Relaxed surfaces of Sr7Bi3O2 (I4/mmm)

Miller indices refer to the conventional cell with roughly a = 5.1 Å, c = 29.1 Å. A slab's termination, or an adsorbate's site, needn't be the most stable one. Unless it was free, the lattice is the bulk crystal's, which may come from another functional.

A (103) slab (18 Bi, 12 O and 42 Sr atoms), relaxed in r2SCAN+rVV10:
72
Lattice="10.0759 0 0 -2.519 15.9182 0 0 0 28.7022" pbc="T T F"
Bi -0.001 12.329 7.894
Sr 5.039 8.615 8.339
Sr -0.007 8.832 8.317
Sr 5.02 2.648 8.561
Sr 0.018 2.654 8.564
Sr 2.439 14.565 8.7
Sr 7.636 14.564 8.702
O 2.578 8.919 8.859
O 7.512 8.919 8.861
Sr 2.583 11.083 9.663
Sr 7.493 11.085 9.668
Bi 7.557 0.869 9.929
Bi 0 5.528 9.914
Bi 5.04 5.516 9.933
Bi 2.519 0.889 10.01
Sr 2.501 7.544 10.75
Sr 7.576 7.542 10.754
Sr 0 13.472 11.081
O 2.531 13.588 11.068
Sr 5.037 13.571 11.079
O 7.544 13.587 11.068
Sr 2.517 3.872 11.839
Sr 7.56 3.851 11.819
Bi 0.001 9.944 12.125
Bi 5.038 9.956 12.121
Sr 0.014 0.089 12.45
Sr 5.023 0.094 12.45
Sr -0.001 6.411 13.142
Sr 5.04 6.419 13.141
O 2.518 6.47 13.248
O 7.558 6.476 13.249
Sr 2.525 12.276 13.275
Sr 7.55 12.278 13.28
Bi 5.04 3.103 14.248
Bi -0.002 3.095 14.252
Sr 2.519 8.743 14.351
Sr 7.557 8.743 14.351
Bi -0.002 14.383 14.454
Bi 5.039 14.391 14.45
Sr 2.513 5.21 15.427
Sr 7.564 5.208 15.422
O 2.52 11.016 15.454
O 7.556 11.01 15.453
Sr -0.002 11.067 15.561
Sr 5.039 11.075 15.56
Sr 2.533 1.474 16.252
Sr 7.543 1.478 16.253
Bi 0 7.53 16.581
Bi 5.037 7.542 16.577
Sr 2.521 13.614 16.863
Sr 7.554 13.635 16.883
Sr 0.001 3.916 17.624
O 2.507 3.898 17.634
O 7.57 3.899 17.634
Sr 5.038 4.014 17.621
Sr 7.537 9.944 17.948
Sr 2.537 9.942 17.952
Bi 5.038 0.679 18.692
Bi 0 0.698 18.773
Bi -0.002 11.97 18.77
Bi 5.038 11.958 18.788
Sr 2.455 6.403 19.039
Sr 7.621 6.402 19.034
O 2.46 8.567 19.844
O 7.601 8.567 19.841
Sr 2.599 2.922 20.002
Sr 7.478 2.922 20
Sr 0.018 14.838 20.141
Sr 5.02 14.832 20.138
Sr 5.045 8.654 20.385
Sr -0.001 8.871 20.363
Bi 5.039 5.157 20.809

A (101) slab (9 Bi, 6 O and 21 Sr atoms), relaxed in r2SCAN+rVV10 with the first 15 atoms held:
36
Lattice="5.038 0 0 -2.519 14.2347 0 0 0 29.7487" pbc="T T F"
Sr 2.519 6.927 12.132
Sr 0 9.857 12.658
O 2.519 9.968 12.679
Sr 2.519 12.452 13.125
O 0 0.7 13.572
Sr 2.519 0.812 13.592
Sr 0 3.741 14.118
Bi 0 7.062 14.715
Sr 2.519 9.411 15.138
Bi 0 12.006 15.604
Sr 0 0.366 16.071
Bi 2.519 2.715 16.493
Sr 2.519 6.036 17.09
Sr 0 8.965 17.617
O 2.519 9.077 17.637
Sr 0 10.631 7.534
O 2.519 11.081 7.868
Sr 2.519 13.406 7.918
Sr 2.519 1.908 8.224
O 0 1.889 8.74
Sr 0 4.524 9.284
Bi 0 7.916 9.887
Sr 2.519 10.185 10.072
Bi 0 12.921 10.682
Sr 0 1.243 11.027
Bi 2.519 3.578 11.588
Sr 2.519 11.602 18.086
O 2.519 14.089 18.532
Sr 0 14.152 18.612
Sr 0 2.66 19.083
Bi 0 6.207 19.702
Sr 2.519 8.751 20.266
Bi 0 11.151 20.383
Sr 2.519 13.645 21.238
Bi 2.519 1.725 21.336
Sr 2.519 4.904 21.581

A (116) slab (12 Bi, 8 O and 28 Sr atoms), relaxed in r2SCAN+rVV10 with the first 15 atoms held:
48
Lattice="7.1248 0 0 0 17.6209 0 0 0 26.7295" pbc="T T F"
Sr 3.562 11.281 11.287
O 3.562 0.491 12.017
O 0 6.663 12.246
Sr 0 13.494 12.976
Bi 3.562 13.963 13.334
Sr 1.781 16.941 13.365
Sr 5.344 16.941 13.365
Bi 0 2.497 13.548
Sr 3.562 2.497 13.548
Sr 1.781 5.673 13.731
Sr 5.344 5.673 13.731
Bi 3.562 8.651 13.762
Sr 0 9.12 14.12
O 0 15.951 14.85
O 3.562 4.503 15.078
Sr 7.121 3.332 7.227
Sr 3.563 6.26 7.938
Bi 0 6.753 7.933
Sr 1.859 9.761 7.877
Sr 5.267 9.761 7.879
Bi 3.562 12.68 8.179
Sr 0.003 13.329 8.622
O 3.563 8.478 9.155
O 0.001 2.644 9.367
Sr 3.566 15.374 10.199
Sr 1.808 1.453 10.334
Sr 5.321 1.452 10.338
Bi 0.004 16.092 10.501
Sr 0.001 4.62 10.694
Bi 7.124 10.697 10.832
Bi 3.563 4.647 10.879
Sr 1.783 7.774 10.867
Sr 5.342 7.773 10.868
Sr 3.642 11.408 15.9
Bi 0.079 11.851 16.074
Sr 1.832 14.756 16.12
Bi 3.568 0.308 16.282
Sr 5.349 14.654 16.405
Bi 7.101 6.503 16.568
Sr 7.123 0.259 16.663
Sr 1.779 3.463 16.692
Sr 5.33 3.466 16.702
Sr 3.507 7.229 16.802
O 3.496 13.47 17.2
O 7.12 2.366 17.404
Sr 6.991 9.386 18.381
Bi 3.458 9.63 18.932
Sr 2.538 12.715 19.084

A (318) slab (24 Bi, 16 O and 56 Sr atoms), relaxed in r2SCAN+rVV10:
96
Lattice="15.9315 0 0 4.7794 15.3912 0 0 0 26.8102" pbc="T T F"
Sr 14.551 5.184 7.515
Bi 5.091 7.27 7.877
Sr 6.931 4.482 8.054
Sr 1.62 1.87 8.298
Sr 16.151 10.827 8.264
Sr 8.259 13.893 8.285
Bi 9.61 2.082 8.402
O 10.51 13.701 8.362
Sr 16.587 14.756 8.614
O 12.764 4.947 8.91
Sr 7.706 9.045 8.992
Bi 19.01 12.198 8.994
Sr 10.389 5.364 9.161
Sr 2.597 5.533 9.234
Bi 15.983 7.783 9.205
Sr 11.759 15.305 9.316
Sr 11.051 11.758 9.428
O 6.4 15.21 9.414
Sr 12.777 2.703 9.673
Bi 4.71 2.623 9.853
Sr 19.964 15.171 9.971
O 7.982 5.349 10.16
Sr 3.344 9.074 10.271
Bi 14.306 12.81 10.266
Bi 11.018 8.529 10.561
O 12.725 0.339 10.679
Sr 13.48 6.168 10.841
Sr 5.65 6.048 10.917
Sr 6.193 12.263 10.922
Sr 8.006 3.192 11.242
Bi 15.948 3.276 11.242
Sr 10.261 0.553 11.52
Sr 2.461 0.514 11.563
O 3.214 6.227 11.626
Sr 14.294 9.711 11.828
Sr 17.513 12.925 11.996
Bi 9.46 13.396 11.989
Sr 8.8 6.673 12.187
Bi 6.356 9.187 12.208
Sr 16.743 6.689 12.268
O 8.015 0.952 12.446
Sr 3.172 3.93 12.662
Bi 11.165 3.972 12.664
Sr 5.619 1.124 12.968
Sr 13.56 1.228 12.959
O 14.324 6.962 13.069
Bi 4.724 14.156 13.328
Sr 9.595 10.265 13.432
Sr 12.709 13.701 13.378
Bi 17.58 9.81 13.483
O 3.201 1.613 13.741
Sr 11.905 7.451 13.842
Sr 3.965 7.347 13.851
Bi 6.36 4.603 14.146
Sr 14.353 4.645 14.148
O 9.51 7.624 14.364
Sr 0.781 1.886 14.542
Sr 8.725 1.902 14.623
Bi 15.948 14.779 14.603
Bi 12.844 10.57 14.821
Sr 4.791 11.041 14.814
Sr 8.01 14.255 14.982
O 14.31 2.348 15.184
Sr 15.063 8.061 15.247
Sr 7.264 8.022 15.29
Bi 17.508 5.299 15.568
Sr 9.518 5.383 15.569
Sr 11.875 2.528 15.893
Sr 16.112 11.703 15.888
Sr 4.044 2.408 15.969
O 4.8 8.236 16.131
Bi 6.506 0.046 16.249
Bi 7.998 11.156 16.544
Sr 18.96 14.893 16.54
O 9.543 3.226 16.65
Sr 18.272 8.795 16.839
Bi 12.814 5.952 16.957
Sr 4.747 5.872 17.137
O 15.904 8.756 17.396
Sr 11.253 12.208 17.383
Sr 10.545 8.661 17.495
Bi 1.542 0.792 17.606
Sr 14.928 3.042 17.576
Sr 7.135 3.211 17.65
Bi 19.226 11.768 17.816
Sr 14.598 14.921 17.818
O 4.761 3.628 17.9
Sr 5.717 9.211 18.196
Bi 7.915 6.493 18.409
O 11.794 10.265 18.449
Sr 15.905 6.705 18.512
Sr 14.045 10.074 18.525
Sr 6.153 13.139 18.547
Sr 10.594 4.094 18.756
Bi 12.434 1.305 18.933
Sr 2.973 3.391 19.295

A (103) slab (9 Bi, 6 O and 21 Sr atoms), relaxed in r2SCAN+rVV10 with the first 12 atoms held:
36
Lattice="5.038 0 0 -2.519 15.9182 0 0 0 28.2544" pbc="T T F"
Bi 0 9.939 12.134
Sr 0 0.157 12.582
Sr 0 6.422 13.099
O 2.519 6.522 13.153
Sr 2.519 12.259 13.386
Bi 0 3.126 14.184
Sr 2.519 8.743 14.351
Bi 0 14.36 14.519
Sr 2.519 5.227 15.316
O 2.519 10.964 15.549
Sr 0 11.064 15.603
Sr 2.519 1.411 16.12
Bi 0 12.424 7.982
Sr 0 8.951 8.246
Sr 0 2.64 8.687
Sr 2.519 14.526 8.744
O 2.519 8.998 8.836
Sr 2.519 11.135 9.749
Bi 0 5.572 9.862
Bi 2.519 0.935 10.062
Sr 2.519 7.592 10.672
Sr 0 13.56 11.144
O 2.519 13.641 11.262
Sr 2.519 3.948 11.738
Bi 0 7.506 16.587
Sr 2.519 13.638 16.946
Sr 0 3.984 17.532
O 2.519 3.989 17.636
Sr 2.519 9.952 17.96
Bi 0 0.73 18.669
Bi 0 11.964 18.842
Sr 2.519 6.393 18.956
O 2.519 8.53 19.847
Sr 2.519 2.864 19.879
Sr 0 14.86 20.209
Sr 0 8.791 20.348

A (107) slab (24 Bi, 16 O and 56 Sr atoms), relaxed in r2SCAN+rVV10 with the first 38 atoms held:
96
Lattice="10.0759 0 0 -2.519 22.5211 0 0 0 27.9362" pbc="T T F"
Sr 0 12.992 11.904
Sr 5.038 12.992 11.904
O 2.519 13.063 11.993
O 7.557 13.063 11.993
Sr 0 3.492 12.095
Sr 5.038 3.492 12.095
Bi 0 16.604 12.401
Bi 5.038 16.604 12.401
Sr 2.519 7.196 12.707
Sr 7.557 7.196 12.707
O 2.519 20.146 12.809
O 7.557 20.146 12.809
Sr 0 20.217 12.898
Sr 5.038 20.217 12.898
Bi 2.519 1.152 13.2
Bi 7.557 1.152 13.2
Sr 2.519 11.02 13.471
Sr 7.557 11.02 13.471
Sr 2.519 14.632 13.968
Sr 7.557 14.632 13.968
Sr 2.519 18.245 14.465
Sr 7.557 18.245 14.465
Bi 0 5.591 14.736
Bi 5.038 5.591 14.736
Sr 0 9.047 15.038
Sr 5.038 9.047 15.038
O 2.519 9.118 15.127
O 7.557 9.118 15.127
Sr 2.519 22.068 15.229
Sr 7.557 22.068 15.229
Bi 0 12.66 15.535
Bi 5.038 12.66 15.535
Sr 2.519 3.251 15.841
Sr 7.557 3.251 15.841
O 2.519 16.202 15.944
O 7.557 16.202 15.944
Sr 0 16.272 16.032
Sr 5.038 16.272 16.032
Sr 7.557 22.115 7.756
Sr -0.001 3.383 7.996
Sr 5.038 3.349 8.118
Sr -0.003 16.947 8.398
Sr 5.041 16.948 8.399
Bi 0.001 13.395 8.57
Bi 5.036 13.398 8.571
O 2.518 16.988 8.971
O 7.557 16.982 8.963
Sr -0.005 7.287 9.231
Sr 5.043 7.256 9.244
Bi -0.026 20.622 9.419
Bi 5.064 20.619 9.416
O 0 1.477 9.497
Sr 2.521 11.347 9.466
Sr 7.555 11.341 9.46
Sr 2.562 1.527 9.766
Sr 7.513 1.527 9.768
O 5.037 1.911 9.992
Bi 2.49 5.06 9.964
Bi 7.586 5.055 9.973
Sr 2.518 14.947 10.142
Sr 7.557 14.938 10.134
Sr 2.519 18.63 10.594
Sr 7.557 18.59 10.64
Sr 2.521 22.165 11.223
Sr 7.555 22.156 11.367
Bi 0.001 9.515 11.609
Bi 5.037 9.51 11.604
Bi -0.001 19.749 16.327
Bi 5.039 19.755 16.332
Sr 2.521 7.109 16.57
Sr 7.555 7.099 16.713
Sr 7.557 10.635 17.342
Sr 2.519 10.674 17.297
Sr 2.519 14.327 17.802
Sr 7.558 14.317 17.794
O 7.558 4.833 17.944
Bi 0.029 1.683 17.972
Bi 5.009 1.688 17.963
Sr -0.043 5.216 18.171
Sr 5.082 5.217 18.168
O 2.519 5.266 18.439
Bi 0.026 8.643 18.518
Bi 5.012 8.645 18.52
Sr 2.521 17.923 18.476
Sr 7.555 17.917 18.47
Sr 0.005 21.977 18.706
Sr 5.033 22.008 18.692
O 2.519 12.282 18.973
O 7.558 12.276 18.965
Bi -0.001 15.869 19.366
Bi 5.04 15.866 19.365
Sr 0.003 12.317 19.538
Sr 5.035 12.316 19.537
Sr 7.557 3.394 19.818
Sr 2.52 3.36 19.94
Sr 2.519 7.149 20.181

A (2 1 11) slab (21 Bi, 14 O and 49 Sr atoms), relaxed in r2SCAN+rVV10 with the first 30 atoms held:
84
Lattice="11.2652 0 0 3.3796 18.7039 0 0 0 26.929" pbc="T T F"
Sr 4.506 9.23 11.478
Sr 7.886 1.93 11.919
Bi 7.886 10.418 11.931
Bi 9.012 5.21 12.026
Sr 9.012 13.698 12.037
Bi 10.139 17.166 11.978
Sr 12.392 6.398 12.479
O 5.633 2.591 12.838
Sr 11.265 2.676 12.763
O 6.759 14.53 12.806
Sr 13.518 17.912 12.822
Sr 12.392 14.445 12.881
Sr 11.265 10.723 13.166
Sr 3.38 3.422 13.607
Bi 3.38 11.911 13.618
Bi 4.506 6.703 13.713
Sr 4.506 15.191 13.725
Bi 5.633 18.659 13.666
Sr 7.886 7.891 14.166
Sr 5.633 0.701 14.51
O 1.127 4.084 14.526
Sr 6.759 4.169 14.451
O 13.518 16.022 14.494
Sr 7.886 15.937 14.569
Sr 6.759 12.215 14.853
Sr 10.139 4.915 15.294
Bi 10.139 13.404 15.306
Bi 9.012 1.447 15.353
Bi 11.265 8.195 15.401
Sr 11.265 16.684 15.413
Sr 3.223 10.239 7.811
Sr 3.386 1.855 7.858
Sr 4.484 13.851 7.874
Sr 8.781 17.449 8.097
O 10.923 16.835 8.181
Sr 6.809 10.699 8.277
O 8.838 9.806 8.411
Sr 2.379 6.401 8.552
Bi 5.381 7.634 8.564
Bi 6.704 2.236 8.673
Bi 7.833 14.099 8.702
Sr 12.299 18.372 9.002
Sr 11.252 14.843 9.137
O 4.409 11.812 9.209
Sr 10.066 3.212 9.279
Sr 10.201 11.355 9.264
O 6.801 18.591 9.401
Sr 8.825 7.947 9.661
Sr 1.099 0.291 10.073
Bi 12.413 8.966 10.282
Bi 2.22 3.697 10.406
Bi 3.313 15.705 10.42
Sr 2.235 12.253 10.461
Sr 5.703 4.977 10.671
O 10.166 1.219 11.023
Sr 6.739 16.405 10.959
Sr 4.608 1.138 11.09
Sr 5.696 12.869 11.161
O 11.283 13.018 11.177
Sr 3.35 9.276 15.978
Sr 2.241 5.632 16.204
O 7.907 5.587 16.295
O 8.995 17.429 16.289
Sr 1.155 2.268 16.374
Sr 3.335 17.341 16.401
Sr 13.43 13.711 16.705
Bi 4.615 2.915 16.937
Bi 5.717 14.806 17.007
Sr 5.558 6.52 17.136
Bi 6.997 9.672 17.147
Sr 10.329 10.794 17.28
O 3.375 7.313 17.427
Sr 6.651 18.235 17.418
O 1.044 0.31 17.708
Sr 9.095 7.103 17.835
Sr 7.939 3.716 18.004
Sr 9.112 15.362 18.003
Sr 6.727 0.179 18.171
Bi 11.186 4.565 18.645
Bi 12.295 16.453 18.636
Bi 2.064 11.043 18.708
Sr 5.199 11.922 18.785
Sr 1.914 7.738 19.086
Sr 10.703 0.808 19.283

A (217) slab (18 Bi, 12 O and 42 Sr atoms), relaxed in r2SCAN+rVV10 with the first 29 atoms held:
72
Lattice="11.2652 0 0 1.1265 16.0768 0 0 0 27.6921" pbc="T T F"
O 4.506 12.145 11.627
Sr 2.253 2.844 11.691
Bi 1.127 9.394 11.883
O 9.012 6.642 12.139
Sr 11.265 15.943 12.075
Sr 3.38 6.543 12.194
Bi 5.633 3.911 12.383
Sr 2.253 12.796 12.553
Sr 4.506 9.946 12.864
Sr 6.759 7.096 13.176
Bi 3.38 15.981 13.346
Sr 5.633 13.349 13.535
O 11.265 13.25 13.59
Sr 9.012 3.949 13.654
Bi 7.886 10.499 13.846
Sr 5.633 0.971 14.038
O 4.506 7.747 14.102
Sr 10.139 7.648 14.158
Bi 1.127 5.016 14.346
Sr 9.012 13.901 14.516
Sr 11.265 11.051 14.828
Sr 2.253 8.201 15.139
Bi 9.012 1.009 15.309
Sr 1.127 14.454 15.498
Sr 4.506 5.055 15.618
O 6.759 14.355 15.554
Bi 3.38 11.604 15.809
Sr 1.127 2.076 16.001
O 11.265 8.852 16.065
Bi 10.276 7.113 8.117
Sr 10.854 10.683 8.134
Sr 0.266 0.614 8.246
O 1.785 10.098 8.16
Sr 0.917 4.399 8.329
Bi 3.326 1.786 8.545
Sr 2.157 7.984 8.691
Sr 4.365 4.903 9.164
Sr 3.264 11.232 9.395
Bi 1.194 13.825 9.526
O 9.072 11.007 9.843
Sr 6.601 1.696 9.924
Sr 8.022 5.56 10.037
Bi 5.537 8.216 10.01
O 2.233 5.309 10.241
Sr 6.836 11.627 10.326
Sr 4.484 14.929 10.275
Bi 10.017 2.773 10.394
Sr 9.018 8.842 10.732
Sr 11.301 6.044 11.236
Sr 10.169 12.319 11.432
Bi 7.818 14.856 11.439
Sr 5.64 8.675 16.193
Bi 7.942 6.122 16.263
Sr 4.476 15.038 16.386
Sr 6.71 12.131 16.955
Bi 4.65 2.124 17.305
Sr 11.272 6.1 17.43
Sr 8.951 9.36 17.379
O 2.327 15.697 17.424
Sr 7.794 15.463 17.608
Bi 10.219 12.766 17.709
Sr 8.1 3.179 17.793
O 6.672 9.982 17.873
Bi 3.32 7.167 18.151
Sr 1.269 9.832 18.302
Sr 11.432 16.011 18.671
Sr 2.592 13.011 19.003
Bi 11.352 3.141 19.128
Sr 2.391 0.56 19.348
Sr 3.132 4.298 19.443
O 2.898 10.876 19.519
Sr 4.921 9.867 19.557

A (215) slab (15 Bi, 10 O and 35 Sr atoms), relaxed in r2SCAN+rVV10 with the first 24 atoms held:
60
Lattice="11.2652 0 0 -5.6326 15.0999 0 0 0 26.7899" pbc="T T F"
Bi -2.253 15.062 11.56
Sr 1.127 2.596 11.715
O 6.759 2.702 11.673
Bi -1.127 5.463 11.777
Sr 7.886 8.329 11.839
O 2.253 8.224 11.881
Bi 5.633 10.964 11.994
Sr 4.506 3.017 12.76
Sr 2.253 5.883 12.822
Sr -2.253 11.931 12.819
Sr 1.127 14.935 12.825
Sr 0 8.75 12.884
Bi 10.139 0.803 13.65
Sr 7.886 3.437 13.806
O 2.253 3.542 13.763
Bi 5.633 6.303 13.867
Sr 3.38 9.17 13.929
O -2.253 9.064 13.971
Bi 1.127 11.804 14.084
Sr 2.253 0.675 14.916
Sr 0 3.857 14.851
Sr -2.253 6.724 14.912
Sr 4.506 12.772 14.909
Sr 6.759 9.59 14.974
Sr 9.227 4.486 7.033
O -1.532 6.481 7.829
Sr 1.451 1.901 8.218
Sr 8.123 8.066 8.228
Sr -0.985 13.195 9.036
Sr 0.319 6.816 9.181
Sr 5.592 1.821 9.589
Bi 2.119 14.204 9.611
Bi 3.331 4.567 9.736
O 0.058 1.386 9.948
Bi -0.998 10.044 9.936
O 6.714 7.39 9.973
Sr 9.095 2.073 10.468
Sr 6.82 5.104 10.563
Sr 4.423 7.809 10.61
Sr 5.557 14.223 10.712
Sr 2.194 11.09 10.905
Bi 5.716 1.653 15.725
Bi 1.162 7.254 15.896
O 9.103 4.482 15.956
Sr 3.29 4.11 16.227
Sr -1.226 9.89 16.168
O 4.56 9.991 16.159
Bi -3.253 12.657 16.271
Sr 9.07 1.36 16.786
Sr 0.183 13.665 16.812
Sr 6.815 4.658 17.221
Sr 4.505 7.426 17.183
Sr 2.403 10.415 17.242
O 4.704 5.257 17.518
Bi 0.804 2.545 17.836
Sr -0.853 5.477 17.927
Bi 7.875 7.938 17.921
Sr 5.866 10.749 18.127
Bi 3.478 13.378 18.202
Sr -4.764 14.6 18.637
